Relaxed structures from a DFT study of an O vacancy near the interface of amorphous HfO2 on amorphous InGaZn4O7

They can include metastable forms and reference structures, such as a clean host or a free molecule. Learned potentials proposed many of the starting structures, and made any amorphous part.

A reaction's end (Ga11H2Hf40In11O156Zn44), relaxed in r2SCAN:
264
Lattice="11 0 0 0 11 0 0 0 26.5684" pbc="T T T"
O 4.393 8.611 0.136
O 10.949 7.114 0.562
O 2.954 6.466 0.655
In 1.451 2.523 0.842
O 6.77 8.962 0.915
O 9.706 9.49 0.883
Zn 0.135 10.788 1.047
Zn 7.338 7.101 1.118
O 6.166 5.546 1.317
Zn 5.894 1.795 1.441
Zn 2.856 8.362 1.441
O 1.867 9.972 1.399
O 1.28 4.481 1.48
O 5.173 10.976 1.525
In 7.979 10.504 1.601
O 10.837 1.572 2.027
Zn 4.414 6.002 1.974
Zn 3.318 0.06 2.124
Zn 10.143 7.915 2.184
O 7.784 1.435 2.33
O 2.611 1.857 2.466
Zn 5.528 9.121 2.501
O 5.381 3.249 2.58
O 8.885 4.125 2.693
Zn 6.912 4.37 2.702
Ga 9.282 2.361 2.789
O 8.405 7.25 2.794
O 4.217 7.793 2.87
Zn 1.445 5.162 3.233
O 3.427 5.409 3.608
O 7.026 9.941 3.581
Zn 0.974 1.833 3.703
In 3.715 3.21 3.737
O 0.092 6.495 3.655
O 10.249 9.171 3.902
O 3.963 10.581 3.986
In 9.022 5.716 4.143
Zn 5.766 0.23 4.359
O 9.945 1.878 4.528
O 1.699 3.508 4.463
Zn 8.195 8.704 4.499
O 7.068 4.881 4.63
Ga 3.596 7.035 4.602
O 2.172 8.351 4.561
Zn 10.127 10.938 4.707
Ga 0.386 7.947 4.761
O 5.013 2.049 5.014
O 1.244 0.294 5.075
Ga 2.72 10.031 5.153
Zn 6.342 3.357 5.458
O 8.263 7.193 5.695
O 5.034 7.368 5.698
Zn 1.019 4.691 5.935
O 10.024 4.957 5.88
Zn 9.535 3.07 6.116
Zn 6.511 6.139 6.108
O 8.849 10.363 6.058
O 2.359 6.095 6.253
O 5.985 10.842 6.37
Ga 1.145 1.379 6.607
O 0.067 7.924 6.563
Zn 4.642 1.295 6.743
O 7.74 2.407 6.727
Zn 5.34 8.979 6.715
Ga 7.671 0.489 6.913
O 5.297 4.48 6.859
O 3.298 9.5 6.862
O 0.433 3.017 6.971
Zn 10.186 9.567 7.324
O 2.812 1.131 7.351
In 9.445 6.562 7.372
Zn 3.671 5.295 7.479
Zn 1.944 7.662 7.539
O 10.973 0.37 7.634
O 7.581 5.504 7.954
O 6.304 8.32 8.319
In 6.531 3.635 8.389
Ga 2.655 10.474 8.434
O 5.18 1.998 8.492
O 7.688 0.247 8.731
O 9.363 8.431 8.708
O 1.38 9.159 8.739
Zn 0.593 3.915 8.764
O 10.669 5.609 8.795
O 3.434 6.911 8.834
O 2.569 4.157 8.89
Zn 3.272 2.367 9.193
Ga 0.207 0.923 9.364
Zn 4.597 8.352 9.421
Zn 5.721 0.506 9.564
In 6.695 6.431 9.603
O 4.162 10.248 9.577
O 2.012 0.798 9.776
In 7.655 9.302 9.764
O 10.682 2.593 9.919
O 5.283 4.881 10.011
In 10.907 8.906 10.249
Zn 8.185 1.299 10.432
O 7.314 3.073 10.375
In 3.21 5.537 10.445
O 10.159 10.894 10.441
Ga 10.427 5.74 10.643
O 6.003 7.989 10.826
O 8.389 6.107 10.869
O 4.011 2.12 11.042
O 0.68 7.15 10.987
O 6.836 10.934 11.066
Zn 5.518 3.368 11.348
O 8.921 8.804 11.445
In 3.344 0.014 11.529
Zn 8.35 4.282 11.503
Zn 10.755 2.031 11.761
O 1.638 9.839 11.938
O 2.193 4.619 12.094
O 3.722 6.848 12.133
Zn 2.107 8.002 12.147
H 10.455 3.847 12.231
O 8.964 1.43 12.313
Zn 9.317 10.486 12.267
Zn 2.713 2.704 12.401
Zn 8.322 7.311 12.514
Ga 5.175 7.942 12.554
O 4.701 9.722 12.584
H 10.395 3.433 12.889
Zn 6.349 10.793 12.945
O 1.094 1.707 13.034
Zn 0.555 5.589 13.02
O 5.145 4.034 13.157
O 8.216 4.088 13.44
O 6.562 7.041 13.411
O 3.783 0.939 13.468
Zn 3.484 5.157 13.597
Zn 1.082 10.802 13.707
O 6.532 1.627 13.788
O 9.617 6.639 13.84
O 1.427 7.212 13.78
Ga 8.254 2.271 13.865
Zn 6.519 5.087 13.938
O 10.23 9.958 13.883
O 7.192 9.612 14.271
O 2.957 3.215 14.374
Zn 10.756 8.129 14.375
O 10.991 4.33 14.63
Zn 4.103 10.277 14.614
Hf 4.811 2.251 14.686
O 4.539 8.234 14.748
O 2.206 9.773 14.948
Hf 1.157 2.713 15.016
O 9.345 1.54 15.156
Hf 9.312 5.27 15.354
O 3.115 5.775 15.434
Hf 2.604 7.737 15.439
Hf 8.771 10.328 15.377
Hf 6.531 7.852 15.518
O 7.293 5.893 15.576
O 0.974 0.909 15.7
O 4.785 0.716 16.043
O 5.115 3.796 16.033
O 8.505 8.334 16.089
O 8.22 3.748 16.169
O 0.671 7.931 16.182
O 7.568 0.474 16.539
O 10.272 9.993 16.635
O 1.875 3.335 16.816
Hf 1.335 10.303 16.91
O 5.409 6.575 17.004
O 5.916 9.113 17.012
Hf 3.416 4.667 17.126
O 9.835 6.026 17.117
Hf 8.768 2.074 17.211
O 2.926 8.787 17.217
Hf 6.621 4.713 17.357
Hf 10.127 8.033 17.486
Hf 5.874 0.083 17.669
O 10.269 3.521 18.041
O 1.994 0.705 18.14
Hf 4.509 7.938 18.188
O 10.18 1.032 18.299
O 7.274 2.868 18.304
O 3.006 6.247 18.334
Hf 0.932 2.308 18.518
O 4.915 4.277 18.501
O 7.703 5.801 18.719
O 0.349 9.395 18.668
O 8.759 8.67 18.916
O 7.516 0.294 19.007
O 4.758 9.89 18.972
O 5.118 1.502 19.215
O 2.328 3.811 19.227
Hf 9.577 5.106 19.185
O 0.284 6.833 19.304
Hf 9.376 10.607 19.576
O 5.649 7.422 19.839
Hf 4.202 3.237 20.089
Hf 1.847 5.676 20.096
Hf 7.219 1.99 20.312
Hf 7.673 7.701 20.309
O 8.663 3.629 20.367
Hf 1.084 8.781 20.401
O 0.638 1.999 20.519
O 2.409 10.311 20.595
Hf 4.369 10.977 20.563
O 10.952 4.671 20.74
O 2.75 7.566 20.65
O 8.992 1.122 20.851
O 8.981 6.397 20.936
O 5.912 3.42 21.108
O 10.888 10.348 21.068
O 3.347 1.675 21.188
O 3.582 4.998 21.203
O 8.364 9.514 21.29
O 6.176 0.52 21.434
Hf 10.02 2.741 21.574
Hf 4.697 7.372 21.679
Hf 1.593 0.728 21.856
O 4.72 9.443 21.892
O 10.961 7.975 22.066
O 6.718 7.986 22.171
O 1.409 5.924 22.322
Hf 10.219 5.895 22.478
O 5.756 5.88 22.648
O 7.868 2.538 22.67
Hf 6.6 10.04 22.725
O 1.735 3.224 22.942
Hf 9.903 9.868 22.867
O 10.841 1.151 22.952
Hf 6.548 4.063 22.979
O 1.615 9.716 23.031
Hf 2.949 4.656 23.145
O 10.31 3.941 23.209
O 8.285 5.484 23.447
O 3.583 7.295 23.375
Hf 1.55 7.698 23.468
O 4.628 3.472 23.63
O 8.293 10.887 23.562
O 2.365 0.978 23.804
O 8.847 8.262 23.789
Hf 7.114 7.074 24.104
O 5.734 0.587 24.233
Hf 0.541 2.462 24.493
O 10.963 6.718 24.486
O 6.065 8.887 24.512
Hf 7.761 1.502 24.663
O 10.769 9.688 24.77
Hf 4.066 1.878 24.86
Zn 9.143 4.139 24.903
O 2.459 5.672 24.853
O 7.186 3.574 24.978
Hf 1.841 10.42 25.039
O 9.547 2.094 25.113
O 5.603 6.106 25.257
O 2.139 8.395 25.296
Hf 3.916 7.152 25.479
O 2.403 2.915 25.583
O 10.991 4.101 25.746
Hf 9.85 8.097 25.655
O 3.673 0.024 25.775
O 8.188 6.999 25.92
O 0.812 0.892 26.058
Hf 5.567 10.178 26.069
O 7.295 0.381 26.322
Zn 5.911 4.395 26.273
O 5.117 2.595 26.382
Hf 1.093 5.648 26.407

A reaction's end (Ga11H2Hf40In11O156Zn44), relaxed in r2SCAN:
264
Lattice="11 0 0 0 11 0 0 0 26.5684" pbc="T T T"
O 4.388 8.61 0.122
O 10.942 7.117 0.552
O 2.947 6.47 0.652
In 1.464 2.519 0.846
O 6.768 8.97 0.913
O 9.708 9.498 0.873
Zn 7.338 7.112 1.119
Zn 0.142 10.789 1.056
O 6.171 5.554 1.321
Zn 5.902 1.794 1.427
Zn 2.858 8.37 1.434
O 1.864 9.973 1.44
O 1.28 4.48 1.473
O 5.171 10.979 1.52
In 7.983 10.512 1.59
O 10.853 1.574 2.033
Zn 4.421 6.023 1.967
Zn 3.322 0.066 2.132
Zn 10.155 7.929 2.175
O 7.798 1.442 2.328
O 2.623 1.866 2.471
Zn 5.535 9.143 2.507
O 5.4 3.244 2.577
O 8.899 4.131 2.682
Zn 6.924 4.37 2.7
Ga 9.296 2.367 2.788
O 8.418 7.263 2.79
O 4.226 7.811 2.865
Zn 1.468 5.181 3.216
O 3.448 5.428 3.607
O 0.116 6.52 3.64
O 7.043 9.956 3.578
Zn 0.988 1.85 3.715
In 3.736 3.223 3.733
O 10.261 9.193 3.892
O 3.987 10.611 3.99
In 9.042 5.724 4.125
Zn 5.793 0.256 4.362
O 1.72 3.533 4.445
O 9.965 1.897 4.531
Zn 8.216 8.72 4.487
O 7.091 4.89 4.625
Ga 3.615 7.058 4.601
O 2.195 8.378 4.57
Ga 0.408 7.976 4.744
Zn 10.151 10.955 4.716
O 5.037 2.083 5.028
O 1.264 0.312 5.102
Ga 2.75 10.057 5.161
Zn 6.378 3.374 5.484
O 8.261 7.206 5.684
O 5.056 7.394 5.692
Zn 1.055 4.72 5.915
O 10.052 4.986 5.862
Zn 9.575 3.095 6.123
Zn 6.526 6.158 6.092
O 8.9 10.374 6.084
O 2.396 6.116 6.255
O 6.028 10.863 6.362
O 0.086 7.946 6.545
Ga 1.165 1.401 6.635
Zn 4.677 1.305 6.749
O 7.782 2.428 6.738
Zn 5.385 8.996 6.725
Ga 7.714 0.505 6.92
O 5.38 4.536 6.893
O 3.359 9.537 6.856
O 0.481 3.061 6.953
In 9.475 6.604 7.33
O 2.844 1.163 7.362
Zn 10.267 9.606 7.358
Zn 3.731 5.336 7.479
Zn 1.967 7.669 7.548
O 10.98 0.446 7.688
O 7.681 5.502 8.018
O 6.36 8.317 8.322
In 6.594 3.64 8.424
Ga 2.698 10.498 8.423
O 5.216 2.022 8.491
O 7.689 0.262 8.732
Zn 0.681 3.97 8.742
O 10.742 5.661 8.733
O 9.421 8.441 8.729
O 1.382 9.217 8.664
O 3.473 6.931 8.832
O 2.65 4.189 8.889
Zn 3.311 2.381 9.201
Ga 0.239 1.033 9.425
Zn 4.674 8.338 9.431
Zn 5.744 0.52 9.562
O 4.193 10.233 9.575
In 6.825 6.415 9.662
O 2.046 0.794 9.783
In 7.704 9.326 9.75
O 10.793 2.709 9.918
O 5.379 4.897 10.051
In 10.987 9.114 10.261
O 10.097 0.008 10.426
O 7.341 3.053 10.417
Zn 8.214 1.271 10.486
In 3.322 5.543 10.454
Ga 10.434 6.067 10.487
O 6.105 7.964 10.845
O 8.57 6.006 10.929
O 0.689 7.337 10.91
O 4.043 2.114 11.043
O 6.838 10.916 11.061
Zn 5.558 3.343 11.379
O 8.956 8.812 11.442
In 3.361 0.012 11.511
H 0.038 5.033 11.519
Zn 8.456 4.149 11.625
Zn 10.585 2.398 11.859
O 1.61 9.867 11.902
O 2.32 4.611 12.091
O 3.728 6.937 12.052
Zn 2.096 8.022 12.15
H 9.913 3.779 12.235
Zn 9.328 10.484 12.307
O 8.915 1.366 12.41
Zn 2.682 2.665 12.383
Zn 8.32 7.349 12.534
Ga 5.191 7.954 12.564
O 4.723 9.738 12.576
Zn 6.383 10.791 12.948
O 0.994 1.779 12.977
Zn 0.645 5.458 13.083
O 5.11 3.997 13.177
O 6.566 7.023 13.405
O 3.7 0.931 13.459
O 8.081 4.083 13.602
Zn 3.479 5.081 13.652
O 1.42 7.149 13.743
Zn 1.06 10.842 13.68
O 6.487 1.6 13.824
O 9.586 6.62 13.83
Ga 8.217 2.252 13.931
O 10.237 9.923 13.912
Zn 6.431 5.091 13.99
O 7.209 9.59 14.269
O 2.895 3.183 14.388
Zn 10.754 8.081 14.354
O 10.944 4.296 14.564
Zn 4.078 10.26 14.585
Hf 4.758 2.231 14.695
O 4.541 8.206 14.711
O 2.192 9.716 14.876
Hf 1.082 2.667 14.986
O 9.353 1.566 15.222
Hf 9.249 5.222 15.302
O 3.09 5.748 15.442
Hf 2.601 7.715 15.408
Hf 8.78 10.306 15.403
Hf 6.528 7.854 15.526
O 0.981 0.834 15.616
O 7.255 5.901 15.608
O 4.738 0.682 16.036
O 5.066 3.773 16.046
O 8.492 8.332 16.107
O 8.174 3.747 16.245
O 0.665 7.912 16.157
O 7.536 0.463 16.527
O 10.265 9.97 16.678
O 1.802 3.305 16.799
Hf 1.328 10.257 16.874
O 5.378 6.578 17.011
O 5.894 9.107 17.014
Hf 3.359 4.63 17.139
O 9.793 5.992 17.067
O 2.929 8.774 17.169
Hf 8.72 2.063 17.259
Hf 6.593 4.727 17.378
Hf 10.139 7.973 17.492
Hf 5.843 0.074 17.659
O 1.95 0.679 18.098
O 10.237 3.496 18.072
Hf 4.478 7.926 18.188
O 10.163 1.013 18.307
O 2.961 6.238 18.326
O 7.234 2.888 18.354
Hf 0.905 2.286 18.51
O 4.878 4.286 18.504
O 7.688 5.833 18.735
O 0.416 9.305 18.657
O 8.773 8.659 18.922
O 7.504 0.321 18.992
O 4.733 9.886 18.974
O 5.088 1.499 19.209
O 2.309 3.805 19.198
Hf 9.573 5.11 19.17
O 0.194 6.718 19.221
Hf 9.341 10.604 19.578
O 5.622 7.41 19.836
Hf 4.183 3.241 20.089
Hf 1.809 5.667 20.077
Hf 7.205 2.007 20.332
Hf 7.657 7.675 20.285
O 8.641 3.644 20.401
Hf 1.104 8.834 20.429
O 0.63 2.004 20.518
O 2.721 7.56 20.633
O 2.403 10.348 20.601
Hf 4.367 10.988 20.563
O 10.936 4.659 20.751
O 8.976 1.129 20.854
O 8.964 6.394 20.946
O 5.886 3.428 21.116
O 10.867 10.368 21.056
O 3.344 1.688 21.198
O 3.538 4.981 21.199
O 8.338 9.519 21.285
O 6.168 0.52 21.434
Hf 10.012 2.749 21.571
Hf 4.683 7.373 21.677
Hf 1.586 0.763 21.869
O 4.713 9.441 21.885
O 10.949 7.976 22.052
O 6.707 7.972 22.157
O 1.385 5.922 22.321
Hf 10.197 5.892 22.478
O 5.726 5.881 22.648
O 7.828 2.531 22.679
Hf 6.601 10.024 22.707
O 1.697 3.199 22.928
Hf 9.891 9.873 22.858
O 10.826 1.148 22.962
Hf 6.521 4.067 22.987
O 1.598 9.715 23.01
Hf 2.91 4.638 23.137
O 10.282 3.939 23.217
O 3.561 7.306 23.368
O 8.258 5.481 23.452
Hf 1.528 7.695 23.465
O 4.599 3.475 23.633
O 8.279 10.884 23.562
O 2.371 0.974 23.802
O 8.834 8.264 23.78
Hf 7.101 7.077 24.101
O 5.714 0.6 24.243
Hf 0.507 2.465 24.506
O 10.944 6.719 24.481
O 6.061 8.896 24.5
Hf 7.741 1.504 24.654
O 2.439 5.674 24.844
O 10.761 9.688 24.757
Hf 4.056 1.878 24.864
Zn 9.116 4.145 24.911
O 7.162 3.573 24.985
Hf 1.829 10.422 25.023
O 9.525 2.095 25.124
O 5.591 6.11 25.257
O 2.125 8.401 25.29
Hf 3.9 7.152 25.468
O 2.375 2.924 25.572
Hf 9.839 8.101 25.647
O 10.963 4.112 25.747
O 3.655 0.025 25.785
O 8.177 7.005 25.916
O 0.804 0.888 26.057
Hf 5.555 10.181 26.064
O 7.277 0.394 26.325
Zn 5.895 4.401 26.281
O 5.085 2.61 26.393
Hf 1.081 5.646 26.403

A reaction's end (Ga11H2Hf40In11O156Zn44), relaxed in r2SCAN:
264
Lattice="11 0 0 0 11 0 0 0 26.5684" pbc="T T T"
O 4.37 8.598 0.148
O 10.945 7.093 0.53
O 2.939 6.457 0.672
O 9.715 9.476 0.85
In 1.465 2.475 0.862
O 6.768 8.952 0.896
Zn 7.323 7.086 1.078
Zn 0.164 10.752 1.063
O 6.17 5.526 1.313
Zn 5.895 1.753 1.398
O 1.276 4.445 1.485
Zn 2.846 8.341 1.458
O 5.143 10.948 1.524
O 1.841 9.926 1.571
In 7.992 10.492 1.561
O 10.864 1.533 2.036
Zn 4.427 6.005 1.97
Zn 10.204 7.927 2.148
Zn 3.317 0.026 2.196
O 7.794 1.406 2.327
O 2.62 1.829 2.496
O 5.389 3.204 2.545
Zn 5.532 9.129 2.487
O 8.907 4.076 2.603
Zn 6.923 4.308 2.663
O 8.452 7.235 2.719
Ga 9.304 2.315 2.773
O 4.239 7.791 2.881
Zn 1.497 5.171 3.213
O 3.47 5.405 3.616
O 0.145 6.536 3.618
O 7.055 9.936 3.559
Zn 0.988 1.81 3.739
In 3.755 3.187 3.738
O 10.245 9.19 3.897
In 9.073 5.664 4.011
O 4.012 10.597 4.052
Zn 8.219 8.63 4.328
Zn 5.83 0.235 4.381
O 1.741 3.506 4.44
O 9.969 1.854 4.522
O 7.131 4.839 4.574
Ga 3.622 7.048 4.608
O 2.204 8.38 4.585
Ga 0.415 7.99 4.74
Zn 10.138 10.917 4.808
O 5.074 2.062 5.03
O 1.276 0.306 5.163
Ga 2.755 10.049 5.203
Zn 6.43 3.34 5.49
O 8.265 7.171 5.564
O 10.093 4.935 5.748
O 5.069 7.398 5.7
Zn 1.105 4.692 5.894
Zn 6.532 6.127 6.014
Zn 9.614 3.056 6.102
O 2.423 6.116 6.227
O 9.018 10.376 6.279
O 6.088 10.845 6.38
O 0.108 7.963 6.556
Ga 1.217 1.405 6.694
O 7.838 2.419 6.749
Zn 5.419 8.995 6.733
Zn 4.742 1.295 6.769
O 5.446 4.54 6.855
O 3.313 9.487 6.913
Ga 7.757 0.494 7.008
O 0.5 3.063 6.962
In 9.49 6.538 7.121
O 2.907 1.147 7.411
Zn 3.776 5.306 7.412
Zn 2.05 7.697 7.526
Zn 10.379 9.574 7.534
O 0.129 0.436 7.824
O 7.711 5.563 7.949
O 6.403 8.385 8.346
O 5.326 2.067 8.449
In 6.696 3.685 8.422
Ga 2.691 10.507 8.477
O 10.699 5.729 8.625
Zn 0.736 4.078 8.722
O 7.746 0.309 8.821
O 2.744 4.161 8.775
O 3.535 6.931 8.803
O 1.398 9.172 8.788
O 9.457 8.269 8.914
Zn 3.414 2.399 9.201
Zn 4.663 8.385 9.439
Ga 0.303 1.167 9.53
In 6.788 6.525 9.556
O 4.223 10.268 9.59
Zn 5.71 0.709 9.759
O 2.099 0.814 9.878
In 7.669 9.43 9.864
O 10.902 2.858 9.96
O 5.494 4.911 10.004
Ga 10.029 6.737 9.998
H 1.206 5.664 10.147
O 10.144 0.095 10.444
O 7.518 3.234 10.425
In 3.495 5.487 10.393
Zn 8.291 1.437 10.497
In 0.151 9.304 10.504
H 1.285 5.149 10.692
O 8.471 6.215 10.871
O 6.082 8.046 10.853
O 4.3 2.023 10.968
O 6.902 0.085 11.158
O 0.302 7.356 11.16
Zn 5.731 3.386 11.41
O 8.907 9.021 11.538
In 3.406 10.986 11.526
Zn 8.819 4.4 11.61
Zn 10.795 3.03 11.942
O 2.593 4.454 11.963
O 3.715 6.98 11.963
O 1.67 9.809 11.968
Zn 2.022 7.875 12.166
O 9.121 1.691 12.344
Zn 9.366 10.76 12.311
Zn 2.83 2.591 12.39
Zn 8.29 7.508 12.557
Ga 5.158 7.98 12.571
O 4.751 9.782 12.631
O 1.017 1.9 12.968
Zn 0.045 5.464 12.963
Zn 6.403 10.838 13.004
O 5.173 3.998 13.194
O 3.706 0.997 13.424
O 6.555 7.067 13.399
O 8.202 4.188 13.534
Zn 3.406 5.061 13.63
O 1.343 7.029 13.739
Zn 1.043 10.945 13.712
O 6.564 1.658 13.839
O 9.548 6.662 13.84
Ga 8.285 2.363 13.879
Zn 6.505 5.134 13.912
O 10.226 9.997 13.874
Zn 10.755 8.142 14.299
O 7.171 9.598 14.3
O 2.944 3.219 14.452
Zn 4.062 10.272 14.606
Hf 4.811 2.276 14.696
O 10.858 4.29 14.744
O 4.499 8.191 14.693
O 2.166 9.731 14.857
Hf 1.107 2.728 14.984
O 9.303 1.557 15.204
Hf 9.227 5.293 15.398
O 3.11 5.76 15.438
Hf 2.537 7.699 15.369
Hf 8.75 10.345 15.38
Hf 6.486 7.861 15.53
O 0.987 0.883 15.601
O 7.216 5.913 15.612
O 4.751 0.672 15.991
O 5.079 3.759 16.079
O 0.617 7.901 16.125
O 8.477 8.338 16.097
O 8.157 3.779 16.236
O 7.531 0.453 16.562
O 10.263 9.999 16.61
O 1.791 3.331 16.834
Hf 1.316 10.286 16.863
O 5.349 6.569 17.029
O 5.853 9.103 17.009
Hf 3.353 4.635 17.125
O 2.876 8.758 17.148
Hf 8.713 2.082 17.226
O 9.768 6.034 17.183
Hf 6.555 4.724 17.389
Hf 10.099 8.039 17.47
Hf 5.82 0.068 17.663
O 1.926 0.706 18.084
O 10.206 3.511 18.087
Hf 4.423 7.915 18.186
O 10.122 1.022 18.295
O 7.212 2.856 18.335
O 2.938 6.223 18.326
Hf 0.875 2.308 18.519
O 4.848 4.274 18.519
O 0.339 9.382 18.63
O 7.632 5.811 18.77
O 8.733 8.658 18.914
O 7.447 0.266 19.024
O 4.682 9.879 18.951
O 5.054 1.486 19.207
O 2.277 3.789 19.247
Hf 9.517 5.105 19.209
O 0.266 6.849 19.339
Hf 9.32 10.602 19.568
O 5.594 7.422 19.829
Hf 4.152 3.221 20.096
Hf 1.81 5.664 20.098
Hf 7.167 1.975 20.317
Hf 7.623 7.678 20.286
O 8.603 3.63 20.399
Hf 1.037 8.755 20.374
O 0.592 1.988 20.523
O 2.722 7.564 20.625
O 2.358 10.305 20.553
Hf 4.316 10.957 20.552
O 10.906 4.663 20.747
O 8.945 1.111 20.849
O 8.948 6.402 20.943
O 10.839 10.328 21.047
O 5.862 3.398 21.119
O 3.297 1.655 21.19
O 3.555 5.005 21.196
O 8.309 9.506 21.284
O 6.12 0.507 21.434
Hf 9.975 2.728 21.577
Hf 4.655 7.355 21.667
Hf 1.547 0.701 21.835
O 4.669 9.426 21.887
O 10.922 7.974 22.065
O 6.672 7.968 22.157
O 1.376 5.927 22.315
Hf 10.187 5.882 22.476
O 5.716 5.864 22.649
O 7.825 2.51 22.681
Hf 6.548 10.024 22.715
Hf 9.84 9.847 22.836
O 10.808 1.137 22.948
O 1.712 3.255 22.974
Hf 6.518 4.049 22.976
O 1.629 9.707 22.992
Hf 2.938 4.678 23.147
O 10.272 3.922 23.212
O 8.245 5.463 23.435
O 3.537 7.252 23.365
Hf 1.51 7.701 23.456
O 4.598 3.466 23.636
O 8.243 10.86 23.569
O 2.328 0.987 23.781
O 8.804 8.24 23.772
Hf 7.074 7.054 24.085
O 5.691 0.57 24.233
Hf 0.514 2.454 24.492
O 10.935 6.697 24.466
O 6.014 8.865 24.506
Hf 7.732 1.493 24.653
O 10.759 9.643 24.713
Hf 4.031 1.866 24.847
Zn 9.111 4.126 24.908
O 2.442 5.651 24.877
O 7.158 3.562 24.979
Hf 1.812 10.415 24.985
O 9.518 2.071 25.114
O 5.57 6.097 25.261
O 2.126 8.399 25.281
Hf 3.883 7.147 25.478
O 2.367 2.888 25.6
Hf 9.83 8.069 25.624
O 10.954 4.088 25.745
O 3.629 0.003 25.763
O 8.171 6.967 25.893
O 0.796 0.847 26.057
Hf 5.527 10.165 26.059
O 7.241 0.393 26.33
Zn 5.877 4.379 26.267
O 5.08 2.581 26.369
Hf 1.078 5.605 26.413
